Relaxed structures: P4/nmm HfSiS(001) on Fd-3m Si(100)

5 cells of HfSiS(001) on 4 of Si(100), with [2-10] along [011]; the film is strained by −2.3% and −2.3% in the plane and +2.4% along its normal. The learned potential PET-MAD placed the film on the substrate, for up to three pairs of terminations. DFT then relaxed up to 6 Å on each side of the interface, with the rest of the substrate held and the rest of the film rigid, and the same atoms of each slab alone.

The interface (8 H, 20 Hf, 20 S and 88 Si atoms), relaxed in r2SCAN+rVV10:
136
Lattice="7.6806 0 0 0 7.6806 0 0 0 53.76" pbc="T T F"
H 1.923 1.66 7.188
H 5.763 1.66 7.188
H 1.923 5.5 7.188
H 5.763 5.5 7.188
H 1.915 3.691 8.338
H 5.755 3.691 8.338
H 1.915 7.531 8.338
H 5.755 7.531 8.338
Si 1.92 2.223 8.562
Si 5.76 2.223 8.562
Si 1.92 6.063 8.562
Si 5.76 6.063 8.562
Si 3.839 1.895 9.853
Si 7.679 1.895 9.853
Si 3.839 5.736 9.853
Si 7.679 5.736 9.853
Si 0 3.818 11.21
Si 3.841 3.818 11.21
Si 0 7.658 11.21
Si 3.841 7.658 11.21
Si 1.92 0.002 12.566
Si 5.76 0.002 12.566
Si 1.92 3.842 12.566
Si 5.76 3.842 12.566
Si 1.92 1.92 13.92
Si 5.76 1.92 13.92
Si 1.92 5.76 13.92
Si 5.76 5.76 13.92
Si 0 1.92 15.278
Si 3.84 1.92 15.278
Si 0 5.76 15.278
Si 3.84 5.76 15.278
Si 0 0 16.636
Si 3.84 0 16.636
Si 0 3.84 16.636
Si 3.84 3.84 16.636
Si 1.92 0 17.994
Si 5.76 0 17.994
Si 1.92 3.84 17.994
Si 5.76 3.84 17.994
Si 1.92 1.92 19.351
Si 5.76 1.92 19.351
Si 1.92 5.76 19.351
Si 5.76 5.76 19.351
Si 0 1.92 20.709
Si 3.84 1.92 20.709
Si 0 5.76 20.709
Si 3.84 5.76 20.709
Si 0 0 22.067
Si 3.84 0 22.067
Si 0 3.84 22.067
Si 3.84 3.84 22.067
Si 1.92 0 23.425
Si 5.76 0 23.425
Si 1.92 3.84 23.425
Si 5.76 3.84 23.425
Si 1.92 1.92 24.782
Si 5.76 1.92 24.782
Si 1.92 5.76 24.782
Si 5.76 5.76 24.782
Si 3.84 1.919 26.105
Si 0 5.758 26.098
Si 0 1.919 26.184
Si 3.84 5.757 26.196
Si 3.794 0.065 27.52
Si 3.884 3.769 27.523
Si 7.641 3.902 27.51
Si 0.038 7.614 27.508
Si 1.922 3.864 28.797
Si 5.755 7.648 28.795
Si 5.761 3.958 28.987
Si 1.917 7.555 28.985
Si 6.467 1.879 29.959
Si 1.21 1.95 29.959
Si 2.62 5.625 30.221
Si 5.057 5.887 30.221
S 6.148 1.214 32.135
S 1.527 2.609 32.136
S 7.678 5.751 32.101
S 4.602 4.128 32.228
S 3.072 7.375 32.229
Hf 2.312 5.02 33.113
Hf 5.363 6.483 33.112
Hf 0.765 0.328 33.211
Hf 6.909 3.493 33.211
Hf 3.838 1.911 33.254
Si 4.618 0.363 35.318
Si 2.302 1.14 35.341
Si 7.677 1.91 35.319
Si 5.372 2.681 35.341
Si 3.056 3.457 35.318
Si 0.766 4.216 35.317
Si 6.137 4.991 35.331
Si 3.837 5.751 35.314
Si 1.537 6.51 35.331
Si 6.908 7.285 35.317
Hf 6.141 1.142 37.487
Hf 1.533 2.678 37.487
Hf 4.605 4.215 37.487
Hf 7.677 5.751 37.487
Hf 3.069 7.287 37.487
S 0.765 0.374 38.423
S 3.837 1.91 38.423
S 6.91 3.446 38.423
S 2.301 4.983 38.423
S 5.373 6.519 38.423
S 6.141 1.141 40.424
S 1.533 2.677 40.424
S 4.605 4.213 40.424
S 7.677 5.749 40.424
S 3.069 7.285 40.424
Hf 0.764 0.372 41.361
Hf 3.837 1.908 41.361
Hf 6.909 3.444 41.361
Hf 2.301 4.98 41.361
Hf 5.373 6.517 41.361
Si 4.6 0.372 43.499
Si 2.297 1.141 43.499
Si 7.673 1.908 43.499
Si 5.369 2.678 43.499
Si 3.064 3.444 43.499
Si 0.761 4.214 43.499
Si 6.136 4.98 43.499
Si 3.833 5.75 43.499
Si 1.528 6.516 43.499
Si 6.905 7.286 43.499
Hf 6.136 1.141 45.625
Hf 1.528 2.677 45.625
Hf 4.6 4.213 45.625
Hf 7.672 5.75 45.625
Hf 3.064 7.286 45.625
S 0.759 0.373 46.636
S 3.831 1.909 46.636
S 6.903 3.445 46.636
S 2.295 4.981 46.636
S 5.367 6.517 46.636

The strained slab of P4/nmm HfSiS(001) alone (20 Hf, 20 S and 20 Si atoms), relaxed in r2SCAN+rVV10:
60
Lattice="7.6806 0 0 0 7.6806 0 0 0 28" pbc="T T F"
S 6.14 1.134 6.731
S 1.531 2.671 6.731
S 4.604 4.207 6.731
S 7.676 5.743 6.731
S 3.067 7.279 6.731
Hf 0.763 0.367 7.763
Hf 3.836 1.903 7.763
Hf 6.908 3.439 7.763
Hf 2.3 4.975 7.763
Hf 5.372 6.511 7.763
Si 4.604 0.366 9.908
Si 2.299 1.134 9.908
Si 7.676 1.903 9.908
Si 5.372 2.67 9.908
Si 3.067 3.439 9.908
Si 0.763 4.206 9.908
Si 6.14 4.975 9.908
Si 3.836 5.742 9.908
Si 1.531 6.511 9.908
Si 6.908 7.279 9.908
Hf 6.14 1.134 12.068
Hf 1.532 2.67 12.068
Hf 4.604 4.206 12.068
Hf 7.676 5.742 12.068
Hf 3.068 7.278 12.068
S 0.764 0.366 13.004
S 3.836 1.902 13.004
S 6.908 3.438 13.004
S 2.3 4.974 13.004
S 5.372 6.51 13.004
S 6.14 1.133 15.005
S 1.531 2.669 15.005
S 4.604 4.205 15.005
S 7.676 5.741 15.005
S 3.067 7.277 15.005
Hf 0.763 0.364 15.941
Hf 3.835 1.9 15.941
Hf 6.908 3.436 15.941
Hf 2.299 4.972 15.941
Hf 5.371 6.508 15.941
Si 4.599 0.363 18.079
Si 2.296 1.133 18.079
Si 7.671 1.9 18.079
Si 5.368 2.669 18.079
Si 3.063 3.436 18.079
Si 0.759 4.205 18.079
Si 6.135 4.972 18.079
Si 3.832 5.742 18.079
Si 1.527 6.508 18.079
Si 6.904 7.278 18.079
Hf 6.135 1.133 20.205
Hf 1.526 2.669 20.205
Hf 4.599 4.205 20.205
Hf 7.671 5.741 20.205
Hf 3.062 7.277 20.205
S 0.758 0.364 21.216
S 3.83 1.901 21.216
S 6.902 3.437 21.216
S 2.294 4.973 21.216
S 5.366 6.509 21.216
